Relaxed structures from a DFT study of these cases:
- (cyclopentadienyl)tris(dimethylamido)hafnium adsorbed on a full inhibitor layer of butyltrihydroxysilane (bound by Si(nBu)(OH)3 + NH2* → SiC4H11O3* + NH3; 3.4 per nm²) on amorphous Si3N4 with 4.3 NH2 and 4.3 NH per nm²
- the reaction [C4H10O3Si]H* + HfCp(NMe2)3 → [C4H10O3Si]Hf(C5H5)(NMe2)2* + HNMe2 (HfCp(NMe2)3 = (cyclopentadienyl)tris(dimethylamido)hafnium) at a full inhibitor layer of butyltrihydroxysilane (bound by Si(nBu)(OH)3 + NH2* → SiC4H11O3* + NH3; 3.4 per nm²) on amorphous Si3N4 with 4.3 NH2 and 4.3 NH per nm²
- the reaction N-H* + HfCp(NMe2)3 → N-Hf(C5H5)(NMe2)2* + HNMe2 (HfCp(NMe2)3 = (cyclopentadienyl)tris(dimethylamido)hafnium) at a full inhibitor layer of butyltrihydroxysilane (bound by Si(nBu)(OH)3 + NH2* → SiC4H11O3* + NH3; 3.4 per nm²) on amorphous Si3N4 with 4.3 NH2 and 4.3 NH per nm²
- (cyclopentadienyl)tris(dimethylamido)hafnium adsorbed on a full inhibitor layer of butyltrihydroxysilane (bound by Si(nBu)(OH)3 + NH2* → SiC4H11O3* + NH3; 3.4 per nm²), less one molecule per cell, on amorphous Si3N4 with 4.3 NH2 and 4.3 NH per nm²
- the reaction [C4H10O3Si]H* + HfCp(NMe2)3 → [C4H10O3Si]Hf(C5H5)(NMe2)2* + HNMe2 (HfCp(NMe2)3 = (cyclopentadienyl)tris(dimethylamido)hafnium) at a full inhibitor layer of butyltrihydroxysilane (bound by Si(nBu)(OH)3 + NH2* → SiC4H11O3* + NH3; 3.4 per nm²), less one molecule per cell, on amorphous Si3N4 with 4.3 NH2 and 4.3 NH per nm²
- the reaction N-H* + HfCp(NMe2)3 → N-Hf(C5H5)(NMe2)2* + HNMe2 (HfCp(NMe2)3 = (cyclopentadienyl)tris(dimethylamido)hafnium) at a full inhibitor layer of butyltrihydroxysilane (bound by Si(nBu)(OH)3 + NH2* → SiC4H11O3* + NH3; 3.4 per nm²), less one molecule per cell, on amorphous Si3N4 with 4.3 NH2 and 4.3 NH per nm²

They can include metastable forms and reference structures, such as a clean host or a free molecule. Learned potentials proposed many of the starting structures, and made any amorphous part.

A slab (C27H87HfN45O12Si35), relaxed in r2SCAN+rVV10 with the first 39 atoms held:
207
Lattice="10.7284 0 0 0.5929 10.8538 0 0 0 32.5" pbc="T T F"
H 2.188 4.547 6
H 5.754 2.33 6.18
H 10.494 4.261 6.169
H 3.997 7.335 6.398
H 6.981 8.052 6.418
H 3.483 2.948 6.589
H 6.258 10.457 6.727
H 5.228 4.859 6.786
Si 1.007 4.577 6.898
H 1.956 8.568 7.009
H 10.335 1.802 7.179
N 3.734 6.919 7.282
Si 5.192 1.868 7.478
N 3.711 2.662 7.536
N 8.811 6.255 7.483
H 2.967 10.382 7.474
N 5.474 0.144 7.553
H 8.732 0.884 7.606
H 11.187 8.916 7.608
N 0.959 6.191 7.706
Si 7.428 7.49 7.714
N 8.138 0.096 7.828
Si 4.791 5.75 7.882
Si 2.231 7.385 7.867
N 10.335 8.554 8.019
N 1.193 3.546 8.275
Si 10.277 6.88 8.401
N 3.258 10.443 8.433
Si 10.619 2.415 8.501
N 6.178 6.616 8.522
Si 6.697 0.455 8.707
N 6.376 2.136 8.839
Si 2.889 3.427 8.774
Si 9.291 9.658 8.783
Si 8.696 4.95 8.914
N 7.897 8.588 8.904
N 9.094 3.269 8.985
N 3.942 4.813 9.137
N 2.371 7.853 9.543
Si 2.261 0.796 9.613
N 0.544 1.142 9.554
Si 3.482 9.256 9.629
Si 7.49 3.033 9.837
N 9.786 5.979 9.785
N 7.275 4.749 9.894
N 3.081 2.264 10.001
N 4.98 8.633 9.992
Si 6.629 8.935 10.018
Si 6.415 6.203 10.221
N 7.106 10.538 10.337
N 9.653 10.529 10.297
Si 3.929 5.072 10.83
N 3.4 10.55 10.807
Si 10.524 0.282 10.889
Si 1.998 7.061 11.105
N 5.004 6.27 11.233
N 6.941 7.643 11.162
N 2.316 5.334 11.309
Si 10.036 5.753 11.443
N 7.754 2.458 11.454
Si 8.438 10.324 11.491
Si 3.641 2.446 11.633
N 4.651 3.777 11.64
Si 4.796 7.942 11.634
N 0.973 9.698 11.611
N 0.407 7.051 11.727
N 10.508 4.105 11.753
N 4.722 1.247 12.212
N 3.076 7.994 12.153
N 10.455 1.369 12.251
Si 9.405 2.792 12.273
N 8.993 8.843 12.299
Si 4.343 10.703 12.256
Si 1.407 4.242 12.359
Si 10.66 8.56 12.38
Si 6.441 1.733 12.511
H 5.004 4.067 12.547
N 8.728 6.038 12.505
N 2.201 2.703 12.577
Si 7.94 7.519 12.553
N 5.2 9.284 12.679
Si 2.158 9.369 12.825
N 7.308 0.312 12.864
H 6.117 9.449 13.066
Si 1.234 1.414 13.229
H 8.548 5.299 13.186
N 2.323 0.001 13.32
O 6.252 2.687 13.821
O 1.234 4.888 13.844
H 8.065 10.759 13.779
N 9.011 3.327 13.857
H 3.274 6.75 13.899
N 0.879 8.766 13.863
O 7.134 7.653 13.958
H 8.418 2.752 14.44
H 9.847 3.576 14.375
H 1.035 7.985 14.489
O 0.766 1.771 14.735
O 3.377 6.193 14.688
H 3.918 1.235 14.777
H 10.986 9.957 14.994
Si 2.086 5.302 15.18
O 4.236 1.88 15.421
Si 5.801 2.431 15.384
Si 7.355 8.208 15.49
H 4.982 8.688 15.541
O 8.037 9.705 15.454
H 3.112 3.288 15.633
H 8.993 9.894 15.619
O 10.556 10.598 15.628
H 6.911 0.452 15.892
H 5.227 4.752 15.87
H 11.093 6.972 15.894
O 2.616 4.026 16.024
Si 0.177 1.015 16.076
O 6.838 1.406 16.081
H 8.311 6.343 16.348
O 8.461 7.288 16.271
C 5.703 8.34 16.293
C 5.842 3.988 16.36
H 6.874 4.365 16.37
C 0.944 6.165 16.353
H 9.525 3 16.48
H 10.917 5.417 16.632
H 5.36 7.334 16.563
O 1.455 0.378 16.876
H 2.24 0.929 16.947
C 9.951 2.214 17.115
H 5.956 10.282 17.204
H 2.453 7.359 17.34
H 3.543 9.499 17.435
H 9.089 1.695 17.547
C 5.678 9.267 17.513
C 1.642 6.676 17.616
H 4.431 3.136 17.761
H 0.955 3.325 17.827
C 5.348 3.735 17.793
H 4.37 5.629 17.978
H 2.117 5.83 18.128
H 11.007 8.267 18.104
C 10.781 2.852 18.236
C 4.315 9.318 18.188
H 6.091 3.136 18.331
H 6.431 8.963 18.25
H 9.745 4.734 18.389
H 8.603 9.818 18.364
C 5.042 5.003 18.576
C 0.694 7.372 18.584
H 4.098 8.335 18.621
H 5.962 5.583 18.72
H 3.858 0.525 18.846
H 10.574 6.707 18.767
H 0.397 2.065 18.914
C 9.993 3.883 19.037
H 7.672 7.245 19.028
H 6.257 0.859 19.086
C 8.757 10.57 19.124
H 9.038 3.443 19.341
C 4.24 10.388 19.266
C 7.241 0.72 19.506
H 3.251 10.438 19.725
H 3.491 4.093 19.776
H 2.113 8.512 19.769
C 4.395 4.693 19.918
C 1.358 7.736 19.906
H 9.11 7.724 19.937
H 10.813 10.12 19.86
C 9.922 10.727 19.911
H 1.012 4.752 19.977
C 8.087 7.355 20.044
H 4.973 10.206 20.057
H 5.426 7.548 20.182
C 10.76 4.363 20.26
H 1.856 6.867 20.344
C 7.839 1.496 20.527
H 4.113 5.599 20.456
H 8.148 6.344 20.48
H 5.071 4.121 20.561
H 0.635 8.098 20.642
C 9.126 0.973 20.778
H 10.234 5.155 20.797
N 7.301 8.241 20.873
H 7.385 2.331 21.041
H 0.198 3.537 20.956
C 5.983 7.702 21.118
H 5.189 1.477 21.214
H 9.833 1.34 21.508
Hf 8.077 10.013 21.501
H 6.042 6.722 21.618
H 5.402 8.375 21.75
C 5.017 1.081 22.214
H 3.967 0.753 22.259
N 6.509 10.843 22.515
H 9.173 7.286 22.635
H 5.124 1.907 22.935
N 9.336 9.349 22.972
H 10.794 7.816 23.128
C 9.715 7.986 23.273
H 9.104 0.452 23.661
H 11.132 10.262 23.657
C 6.192 10.291 23.825
C 10.043 10.281 23.825
H 5.16 9.909 23.855
H 6.864 9.467 24.075
H 9.492 7.73 24.321
H 5.686 0.198 24.614
H 9.875 10.051 24.888

A slab (C27H87HfN45O12Si35), relaxed in r2SCAN+rVV10 with the first 39 atoms held:
207
Lattice="10.7284 0 0 0.5929 10.8538 0 0 0 32.5" pbc="T T F"
H 2.188 4.547 6
H 5.754 2.33 6.18
H 10.494 4.261 6.169
H 3.997 7.335 6.398
H 6.981 8.052 6.418
H 3.483 2.948 6.589
H 6.258 10.457 6.727
H 5.228 4.859 6.786
Si 1.007 4.577 6.898
H 1.956 8.568 7.009
H 10.335 1.802 7.179
N 3.734 6.919 7.282
Si 5.192 1.868 7.478
N 3.711 2.662 7.536
N 8.811 6.255 7.483
H 2.967 10.382 7.474
N 5.474 0.144 7.553
H 8.732 0.884 7.606
H 11.187 8.916 7.608
N 0.959 6.191 7.706
Si 7.428 7.49 7.714
N 8.138 0.096 7.828
Si 4.791 5.75 7.882
Si 2.231 7.385 7.867
N 10.335 8.554 8.019
N 1.193 3.546 8.275
Si 10.277 6.88 8.401
N 3.258 10.443 8.433
Si 10.619 2.415 8.501
N 6.178 6.616 8.522
Si 6.697 0.455 8.707
N 6.376 2.136 8.839
Si 2.889 3.427 8.774
Si 9.291 9.658 8.783
Si 8.696 4.95 8.914
N 7.897 8.588 8.904
N 9.094 3.269 8.985
N 3.942 4.813 9.137
N 2.371 7.853 9.543
Si 2.261 0.796 9.613
N 0.546 1.145 9.555
Si 3.482 9.256 9.629
Si 7.49 3.033 9.84
N 9.782 5.979 9.787
N 7.276 4.749 9.896
N 3.082 2.264 10
N 4.98 8.633 9.988
Si 6.628 8.937 10.017
Si 6.416 6.204 10.222
N 7.107 10.539 10.335
N 9.655 10.534 10.293
Si 3.931 5.07 10.83
N 3.399 10.55 10.807
Si 10.524 0.286 10.889
Si 2.001 7.056 11.102
N 5.006 6.268 11.232
N 6.937 7.647 11.166
N 2.319 5.331 11.309
Si 10.031 5.756 11.447
N 7.752 2.46 11.458
Si 8.442 10.322 11.486
Si 3.639 2.447 11.633
N 4.653 3.775 11.64
Si 4.8 7.942 11.63
N 0.973 9.702 11.611
N 0.41 7.048 11.719
N 10.506 4.111 11.767
N 3.079 7.991 12.145
N 4.719 1.246 12.212
N 10.452 1.373 12.252
Si 9.402 2.796 12.282
N 9.004 8.843 12.284
Si 4.34 10.703 12.257
Si 1.409 4.247 12.369
Si 10.666 8.555 12.37
Si 6.438 1.72 12.508
H 5.008 4.065 12.546
N 8.725 6.05 12.516
N 2.2 2.705 12.576
Si 7.94 7.535 12.558
N 5.196 9.286 12.674
Si 2.163 9.364 12.817
N 7.302 0.299 12.86
H 6.109 9.448 13.068
Si 1.231 1.417 13.226
H 8.554 5.313 13.202
N 2.316 0.001 13.319
O 6.255 2.657 13.828
H 8.085 10.76 13.778
N 9.004 3.323 13.868
O 1.249 4.894 13.854
H 3.273 6.78 13.905
N 0.895 8.734 13.851
O 7.141 7.724 13.961
H 8.377 2.764 14.429
H 9.831 3.545 14.411
H 1.052 7.939 14.459
O 0.763 1.782 14.733
O 3.363 6.237 14.705
H 3.882 1.319 14.808
H 11.11 9.855 14.971
Si 2.06 5.362 15.2
O 4.207 1.968 15.446
Si 5.785 2.479 15.393
O 8.156 9.767 15.428
Si 7.365 8.326 15.479
H 5.268 4.828 15.625
H 9.123 9.911 15.594
O 10.712 10.493 15.639
H 3.093 3.382 15.712
H 10.824 6.79 15.736
H 5.177 9.385 15.676
H 6.933 0.526 15.925
Si 0.286 0.943 16.068
O 2.576 4.111 16.092
H 6.928 4.468 16.068
O 6.786 1.462 16.157
C 5.889 4.128 16.198
C 0.883 6.278 16.301
O 8.348 7.318 16.309
H 5.128 7.744 16.254
C 5.738 8.653 16.274
H 8.085 6.4 16.402
H 9.137 2.419 16.653
O 1.644 0.387 16.797
H 2.391 0.995 16.821
H 2.019 8.07 16.781
H 0.347 5.494 16.856
C 9.969 1.959 17.196
C 1.524 7.243 17.306
H 10.572 2.775 17.612
H 4.528 6.071 17.628
C 5.494 4.168 17.677
C 5.92 9.167 17.71
H 6.432 10.138 17.689
H 4.548 3.638 17.825
H 10.491 8.385 17.757
H 8.772 0.295 17.878
H 2.318 6.723 17.857
H 3.928 9.955 17.902
H 6.243 6.162 17.986
C 5.331 5.589 18.197
C 9.405 1.074 18.319
H 6.243 3.637 18.274
C 0.517 7.808 18.302
H 6.584 8.494 18.267
H 4.117 8.341 18.533
C 4.61 9.317 18.471
H 2.713 2.901 18.613
H 10.223 0.543 18.822
H 7.812 2.4 18.848
H 10.708 6.974 18.771
H 1.681 9.526 18.929
H 1.337 1.93 19.157
H 1.76 5.015 19.309
C 8.592 1.827 19.361
C 1.164 8.672 19.375
C 2.27 2.407 19.493
H 0.271 4.164 19.736
C 5.026 5.64 19.686
H 4.714 0.01 19.814
H 2.943 1.602 19.805
H 7.249 0.214 19.889
H 9.234 2.558 19.866
H 4.141 5.043 19.927
C 4.817 9.887 19.866
H 4.848 6.663 20.026
H 1.899 8.1 19.95
C 1.257 4.472 20.126
H 11.147 9.055 20.076
H 5.864 5.238 20.261
C 7.96 0.887 20.378
H 3.87 10.018 20.396
H 5.455 9.236 20.472
N 2.033 3.341 20.574
H 5.238 2.78 20.767
H 8.719 0.265 20.858
H 1.082 5.174 20.944
H 7.427 1.427 21.161
H 0.326 0.203 21.291
H 10.794 1.904 21.71
C 5.021 2.735 21.825
C 0.368 0.933 22.113
H 4.863 0.553 22.216
H 4.942 4.888 22.402
Hf 2.592 2.815 22.475
H 2.586 9.771 22.459
C 4.823 1.566 22.589
N 1.701 0.993 22.698
C 4.856 3.85 22.688
H 10.344 0.634 22.859
H 2.698 5.744 23.121
C 2.649 10.553 23.232
H 1.009 6.158 23.419
N 1.461 4.1 23.578
H 3.662 10.552 23.63
C 1.827 5.492 23.733
C 4.537 1.955 23.921
C 4.57 3.364 23.984
H 1.967 10.252 24.041
H 10.15 4.372 24.064
H 10.766 2.721 24.263
C 0.294 3.775 24.37
H 4.324 1.293 24.747
H 2.066 5.743 24.779
H 4.378 3.967 24.859
H 0.463 3.975 25.44

A slab (C27H87HfN45O12Si35), relaxed in r2SCAN+rVV10 with the first 39 atoms held:
207
Lattice="10.7284 0 0 0.5929 10.8538 0 0 0 32.5" pbc="T T F"
H 2.188 4.547 6
H 5.754 2.33 6.18
H 10.494 4.261 6.169
H 3.997 7.335 6.398
H 6.981 8.052 6.418
H 3.483 2.948 6.589
H 6.258 10.457 6.727
H 5.228 4.859 6.786
Si 1.007 4.577 6.898
H 1.956 8.568 7.009
H 10.335 1.802 7.179
N 3.734 6.919 7.282
Si 5.192 1.868 7.478
N 3.711 2.662 7.536
N 8.811 6.255 7.483
H 2.967 10.382 7.474
N 5.474 0.144 7.553
H 8.732 0.884 7.606
H 11.187 8.916 7.608
N 0.959 6.191 7.706
Si 7.428 7.49 7.714
N 8.138 0.096 7.828
Si 4.791 5.75 7.882
Si 2.231 7.385 7.867
N 10.335 8.554 8.019
N 1.193 3.546 8.275
Si 10.277 6.88 8.401
N 3.258 10.443 8.433
Si 10.619 2.415 8.501
N 6.178 6.616 8.522
Si 6.697 0.455 8.707
N 6.376 2.136 8.839
Si 2.889 3.427 8.774
Si 9.291 9.658 8.783
Si 8.696 4.95 8.914
N 7.897 8.588 8.904
N 9.094 3.269 8.985
N 3.942 4.813 9.137
N 2.371 7.853 9.543
Si 2.266 0.795 9.618
N 0.548 1.146 9.559
Si 3.483 9.259 9.633
Si 7.49 3.031 9.842
N 9.781 5.98 9.784
N 7.276 4.748 9.897
N 3.085 2.264 9.998
N 4.98 8.634 9.993
Si 6.63 8.936 10.02
Si 6.415 6.201 10.222
N 7.106 10.537 10.336
N 9.649 10.538 10.296
Si 3.934 5.069 10.827
N 3.406 10.552 10.817
Si 10.523 0.281 10.886
Si 1.997 7.05 11.094
N 5.004 6.269 11.233
N 6.939 7.643 11.166
N 2.313 5.324 11.284
Si 10.025 5.748 11.44
N 7.755 2.453 11.459
Si 8.434 10.333 11.491
Si 3.653 2.442 11.627
N 4.651 3.781 11.645
Si 4.795 7.942 11.631
N 0.967 9.688 11.594
N 10.494 4.095 11.737
N 0.405 7.04 11.717
N 3.074 7.976 12.149
N 4.73 1.247 12.199
N 10.456 1.359 12.263
Si 9.398 2.784 12.279
Si 1.398 4.23 12.312
N 8.994 8.846 12.29
Si 4.347 10.71 12.286
Si 10.656 8.55 12.357
Si 6.435 1.739 12.533
N 8.723 6.038 12.507
N 2.196 2.7 12.554
H 5.005 4.065 12.554
Si 7.943 7.524 12.553
N 5.192 9.277 12.688
Si 2.157 9.355 12.798
N 7.308 0.313 12.871
H 6.091 9.422 13.12
Si 1.245 1.405 13.207
H 8.552 5.316 13.21
N 2.891 10.836 13.318
O 6.265 2.705 13.832
O 1.223 4.921 13.789
N 0.882 8.734 13.844
H 8.071 10.763 13.785
N 9.027 3.314 13.867
H 3.422 6.657 13.963
O 7.159 7.68 13.97
H 9.848 3.641 14.362
H 1.043 7.918 14.423
H 8.473 2.731 14.479
O 0.839 1.8 14.746
O 3.499 6.02 14.693
H 11.082 9.88 14.931
Si 2.15 5.192 15.098
Si 5.924 2.415 15.424
H 1.959 3.059 15.44
O 4.474 1.65 15.534
Si 7.434 8.183 15.504
O 8.126 9.68 15.508
H 3.77 2.324 15.555
H 5.071 8.674 15.636
H 9.093 9.86 15.584
O 10.687 10.544 15.587
O 2.631 3.728 15.682
H 7.085 0.491 15.91
H 5.303 4.734 15.905
H 0.518 6.858 15.897
O 7.094 1.458 16.022
Si 0.329 0.924 16.069
O 8.491 7.088 16.118
H 2.511 0.382 16.262
C 5.921 3.98 16.404
C 1.086 6.039 16.352
C 5.811 8.333 16.373
H 6.937 4.394 16.455
H 9.665 2.835 16.581
H 0.314 5.31 16.638
H 5.486 7.327 16.664
O 1.697 0.379 16.781
H 8.755 7.169 17.038
C 10.139 2.061 17.199
H 6.007 10.3 17.244
H 2.607 7.236 17.324
C 1.806 6.543 17.603
C 5.807 9.277 17.582
H 3.661 9.441 17.645
H 9.303 1.523 17.653
H 4.395 3.207 17.723
C 5.378 3.684 17.811
H 1.124 3.234 17.866
H 2.29 5.702 18.115
H 11.128 8.098 18.065
H 4.641 5.667 18.188
C 0.255 2.719 18.296
H 6.029 2.952 18.307
H 6.615 9.024 18.282
C 4.485 9.257 18.341
H 9.844 4.533 18.491
H 8.979 9.925 18.478
C 0.844 7.226 18.568
C 5.228 4.903 18.711
H 4.325 8.25 18.745
H 10.753 6.529 18.771
H 6.212 5.346 18.902
H 0.666 1.943 18.95
H 7.682 7.17 18.982
H 3.975 0.442 19.061
C 10.172 3.703 19.132
C 9.056 10.61 19.312
H 6.436 0.676 19.364
H 9.259 3.207 19.474
C 4.442 10.285 19.462
H 9.222 7.663 19.73
H 2.208 8.454 19.721
C 7.433 0.615 19.774
H 3.571 4.083 19.84
C 8.226 7.265 19.941
C 1.48 7.657 19.881
C 4.547 4.541 20.026
H 1.161 4.7 20.006
H 3.49 10.267 19.999
H 11.155 10.332 20.008
C 10.205 10.836 20.107
H 5.238 10.1 20.189
C 10.954 4.232 20.325
H 8.359 6.24 20.327
H 5.59 7.454 20.32
H 2.005 6.822 20.353
H 5.145 3.817 20.588
H 0.729 8.02 20.588
H 4.392 5.413 20.665
C 7.946 1.364 20.856
H 10.39 4.976 20.892
N 7.524 8.107 20.879
H 0.487 3.417 21.005
C 9.288 0.972 21.065
C 6.228 7.562 21.211
H 7.407 2.097 21.437
Hf 8.453 9.776 21.6
H 6.321 6.558 21.657
H 5.374 0.936 21.825
H 9.944 1.367 21.825
H 5.713 8.208 21.923
H 0.736 10.397 22.649
H 1.367 8.744 22.723
N 9.986 8.894 22.654
C 5.386 0.486 22.819
H 10.631 6.882 22.79
H 8.872 7.114 22.861
N 7.04 10.365 22.944
H 4.401 0.02 22.978
C 0.551 9.405 23.058
C 9.83 7.54 23.164
H 5.483 1.294 23.562
H 0.63 9.475 24.154
H 9.884 7.515 24.264
C 6.997 9.737 24.253
H 7.795 8.999 24.36
H 6.036 9.225 24.419
H 7.115 10.477 25.06

A slab (C16H64N42O12Si35), relaxed in r2SCAN+rVV10 with the first 39 atoms held:
169
Lattice="10.7284 0 0 0.5929 10.8538 0 0 0 27.5" pbc="T T F"
H 2.188 4.547 6
H 5.754 2.33 6.18
H 10.494 4.261 6.169
H 3.997 7.335 6.398
H 6.981 8.052 6.417
H 3.483 2.948 6.589
H 6.258 10.457 6.727
H 5.228 4.859 6.786
Si 1.007 4.577 6.898
H 1.956 8.568 7.009
H 10.335 1.802 7.178
N 3.734 6.919 7.282
Si 5.192 1.868 7.478
N 3.711 2.662 7.536
N 8.811 6.255 7.483
H 2.967 10.382 7.474
N 5.474 0.144 7.553
H 8.732 0.884 7.605
H 11.187 8.916 7.608
N 0.959 6.191 7.706
Si 7.428 7.49 7.714
N 8.138 0.096 7.828
Si 4.791 5.75 7.882
Si 2.231 7.385 7.867
N 10.335 8.554 8.019
N 1.193 3.546 8.275
Si 10.277 6.88 8.401
N 3.258 10.443 8.433
Si 10.619 2.415 8.501
N 6.178 6.616 8.522
Si 6.697 0.455 8.707
N 6.376 2.136 8.839
Si 2.889 3.427 8.774
Si 9.291 9.658 8.783
Si 8.696 4.95 8.914
N 7.897 8.588 8.904
N 9.094 3.269 8.985
N 3.942 4.813 9.137
N 2.371 7.853 9.543
Si 2.262 0.795 9.613
N 0.546 1.145 9.555
Si 3.483 9.255 9.628
Si 7.489 3.033 9.841
N 9.783 5.98 9.787
N 7.276 4.749 9.895
N 3.083 2.263 10
N 4.98 8.631 9.988
Si 6.629 8.936 10.019
Si 6.417 6.203 10.222
N 7.104 10.539 10.336
N 9.651 10.536 10.295
Si 3.931 5.071 10.829
N 3.403 10.549 10.807
Si 10.522 0.287 10.888
Si 1.999 7.056 11.1
N 5.005 6.268 11.233
N 6.94 7.644 11.163
N 2.317 5.331 11.304
Si 10.031 5.755 11.447
N 7.752 2.459 11.46
Si 8.438 10.326 11.489
Si 3.64 2.446 11.633
N 4.652 3.776 11.64
Si 4.797 7.941 11.63
N 0.973 9.7 11.603
N 0.408 7.048 11.723
N 10.507 4.107 11.759
N 3.075 7.99 12.145
N 4.719 1.249 12.225
N 10.452 1.371 12.253
Si 9.403 2.796 12.282
N 8.999 8.845 12.288
Si 4.343 10.703 12.258
Si 1.409 4.242 12.358
Si 10.663 8.559 12.369
Si 6.442 1.729 12.52
H 5.012 4.065 12.544
N 8.725 6.046 12.513
N 2.2 2.701 12.574
Si 7.94 7.53 12.556
N 5.196 9.284 12.671
Si 2.161 9.369 12.812
N 7.309 0.307 12.866
H 6.095 9.426 13.104
Si 1.23 1.415 13.226
H 8.563 5.321 13.215
N 2.316 0.002 13.315
O 6.258 2.671 13.836
O 1.254 4.888 13.842
H 8.064 10.751 13.781
N 9.009 3.331 13.861
H 3.248 6.818 13.874
N 0.888 8.754 13.851
O 7.133 7.706 13.954
H 8.376 2.795 14.437
H 9.828 3.588 14.401
H 1.051 7.964 14.464
H 3.91 1.411 14.676
O 0.771 1.773 14.738
O 3.333 6.296 14.69
H 11.067 9.891 14.972
Si 2.061 5.38 15.176
O 4.211 1.951 15.418
Si 5.791 2.48 15.405
Si 7.363 8.257 15.483
O 8.101 9.735 15.465
H 10.81 6.767 15.614
H 9.065 9.913 15.59
O 10.666 10.522 15.645
H 3.116 3.41 15.704
H 5.231 4.805 15.729
H 5.135 9.211 15.698
H 6.893 0.501 15.928
Si 0.281 0.946 16.078
O 2.606 4.149 16.075
O 6.785 1.443 16.151
H 6.885 4.489 16.205
C 0.835 6.276 16.243
O 8.322 7.134 16.183
C 5.864 4.093 16.273
H 5.176 7.566 16.272
C 5.733 8.509 16.296
H 2.447 0.866 16.641
H 9.386 2.69 16.598
O 1.637 0.367 16.793
H 10.995 5.495 16.765
H 2.017 8.024 16.772
H 8.847 7.372 16.953
C 10.018 2.029 17.202
C 1.403 7.261 17.267
H 10.441 8.569 17.407
H 9.31 1.393 17.747
H 0.904 3.408 17.656
C 5.42 4.02 17.742
H 4.468 5.929 17.736
C 5.872 9.03 17.733
H 6.352 10.016 17.723
H 4.482 3.462 17.827
H 2.082 6.731 17.947
H 3.848 9.736 17.869
C 11.048 7.956 18.087
C 10.85 2.857 18.188
H 6.166 3.466 18.323
H 9.476 4.507 18.308
C 5.21 5.402 18.347
H 6.14 5.976 18.263
H 6.541 8.375 18.307
H 10.392 7.193 18.528
H 4.091 8.138 18.53
C 4.54 9.134 18.465
H 1.515 9.628 18.757
H 0.648 2.182 18.873
C 10.008 3.837 18.997
C 0.88 8.85 19.185
H 0.898 5.209 19.445
H 9.23 3.287 19.539
C 4.743 5.356 19.794
H 10.812 9.334 19.754
H 5.097 10.741 19.808
H 3.797 4.813 19.878
H 1.485 8.267 19.885
C 4.681 9.732 19.858
C 10.846 4.653 19.973
H 4.59 6.358 20.201
H 5.473 4.846 20.428
H 3.718 9.794 20.366
H 10.242 5.37 20.531
H 5.35 9.13 20.48
H 0.616 4.003 20.696
